Relaxed structures: AlAs0.375Sb0.625/Hg0.3125Zn0.6875Te on ZnTe(110)

Each layer is strained to the substrate's lattice, and an alloy is one quasirandom cell.

Bulk Hg0.3125Zn0.6875Te, strained in its (110) plane (5 Hg, 16 Te and 11 Zn atoms), relaxed in r2SCAN+rVV10:
32
Lattice="8.6083 0 0 0 12.174 0 0 0 8.9678" pbc="T T T"
Te 2.152 10.531 1.005
Hg 8.551 0.032 1.145
Te 6.438 4.549 1.109
Zn 4.336 6.113 1.113
Zn 8.57 6.104 1.117
Te 6.445 10.395 1.123
Hg 4.348 0.064 1.15
Te 2.163 4.667 1.226
Te 0.001 1.701 3.365
Zn 2.184 3.147 3.371
Zn 6.43 3.152 3.372
Te 4.416 7.467 3.362
Te 8.505 7.488 3.37
Hg 2.167 9.102 3.394
Zn 6.45 9.071 3.38
Te 4.308 1.594 3.482
Te 2.154 4.691 5.491
Zn 4.345 0.009 5.602
Hg 8.556 0.016 5.586
Te 6.454 4.57 5.615
Zn 4.34 6.11 5.607
Zn 8.571 6.109 5.606
Te 6.352 10.492 5.592
Te 2.247 10.628 5.726
Te 4.426 1.521 7.74
Te 8.505 1.628 7.848
Hg 2.195 3.178 7.833
Zn 6.433 3.161 7.836
Te 0 7.538 7.833
Te 4.302 7.521 7.84
Zn 2.16 9.043 7.825
Zn 6.447 9.044 7.821

A superlattice of the two layers (32 Al, 12 As, 10 Hg, 20 Sb, 32 Te and 22 Zn atoms), relaxed in r2SCAN:
128
Lattice="8.6083 0 0 0 12.174 0 0 0 34.6741" pbc="T T T"
Al 0.074 6.029 1.043
Sb 6.456 10.731 1.001
Sb 6.443 4.555 1.056
Al 4.218 6.033 1.075
Sb 2.145 10.763 1.059
Al 4.312 0.12 1.163
Al 8.592 0.127 1.206
As 2.151 4.683 1.256
As 4.269 1.661 3.133
Sb 0.03 7.654 3.127
Sb 4.267 7.667 3.145
Al 6.455 9.16 3.118
As 0.027 1.663 3.166
Al 6.452 3.009 3.234
Al 2.148 3.098 3.194
Al 2.146 9.279 3.249
Al 0.11 0.103 5.113
Al 4.186 0.102 5.092
As 2.148 4.594 5.212
As 6.45 4.592 5.168
Al 4.296 5.957 5.176
Al 8.607 5.955 5.17
As 2.147 10.808 5.192
Sb 6.453 10.805 5.186
Al 6.45 3.177 7.186
Al 2.148 9.302 7.186
Sb 0.028 1.672 7.264
Sb 4.265 1.667 7.254
Al 2.148 3.275 7.317
Sb 0.033 7.638 7.254
Sb 4.261 7.638 7.259
Al 6.451 9.188 7.307
As 2.148 4.595 9.437
Sb 6.451 4.611 9.432
Al 0.121 6.067 9.413
Al 4.173 6.068 9.414
Sb 2.147 10.799 9.423
Sb 6.451 10.794 9.445
Al 4.297 0.207 9.482
Al 8.606 0.207 9.481
As 0.028 1.666 11.487
As 4.268 1.663 11.496
Al 2.148 3.102 11.479
Sb 0.038 7.654 11.528
Sb 4.258 7.656 11.526
Al 6.452 9.151 11.527
Al 6.452 3.008 11.589
Al 2.148 9.278 11.612
Al 0.104 0.085 13.413
Al 4.194 0.083 13.43
As 2.15 4.623 13.488
As 6.452 4.624 13.513
Al 4.299 5.975 13.568
Al 8.607 5.973 13.574
As 2.148 10.796 13.571
Sb 6.455 10.788 13.614
Sb 0.012 1.721 15.483
Sb 4.289 1.713 15.515
Al 2.153 3.241 15.535
Al 6.453 3.21 15.519
Al 2.15 9.188 15.515
Sb 0.025 7.576 15.699
Sb 4.277 7.583 15.686
Al 6.456 9.092 15.687
Hg 8.56 0.141 17.66
Hg 4.343 0.179 17.732
Zn 4.311 6.103 17.824
Te 2.155 10.54 17.777
Te 2.159 4.538 17.875
Te 6.45 4.506 17.861
Zn 8.602 6.104 17.85
Te 6.448 10.445 17.967
Te 0.01 1.582 20.088
Zn 2.194 3.017 20.087
Zn 6.447 3.03 20.135
Te 4.418 7.356 20.131
Hg 2.175 8.994 20.121
Zn 6.448 8.972 20.145
Te 4.321 1.485 20.244
Te 8.509 7.392 20.152
Te 2.155 4.589 22.207
Hg 8.554 12.098 22.33
Te 6.46 4.477 22.365
Zn 4.337 6.005 22.385
Zn 8.578 6.011 22.387
Te 6.352 10.394 22.361
Zn 4.342 12.083 22.373
Te 2.246 10.527 22.464
Te 4.434 1.427 24.51
Te 8.516 1.524 24.609
Hg 2.202 3.083 24.563
Zn 6.449 3.06 24.58
Te 0.006 7.446 24.605
Te 4.3 7.425 24.612
Zn 6.448 8.949 24.587
Zn 2.162 8.958 24.58
Te 2.155 10.455 26.726
Te 6.444 4.446 26.829
Zn 4.334 5.998 26.843
Zn 8.579 5.991 26.842
Te 6.446 10.315 26.847
Hg 8.551 12.131 26.906
Hg 4.349 12.166 26.907
Te 2.165 4.546 26.962
Te 0.008 1.609 29.144
Zn 2.195 3.051 29.14
Zn 6.448 3.076 29.105
Te 4.418 7.358 29.092
Te 8.508 7.386 29.09
Hg 2.171 8.999 29.094
Zn 6.45 8.969 29.084
Te 4.325 1.516 29.246
Te 2.156 4.565 31.29
Zn 4.333 6.004 31.339
Zn 8.583 6.007 31.32
Te 6.352 10.412 31.281
Te 6.459 4.469 31.361
Te 2.252 10.528 31.429
Zn 4.335 12.086 31.356
Hg 8.567 12.095 31.375
Te 4.376 1.439 33.528
Te 0.02 7.543 33.505
Te 4.283 7.52 33.535
Zn 6.432 3.078 33.608
Zn 6.448 9.127 33.608
Te 8.553 1.547 33.663
Zn 2.16 9.148 33.676
Hg 2.207 3.258 33.796
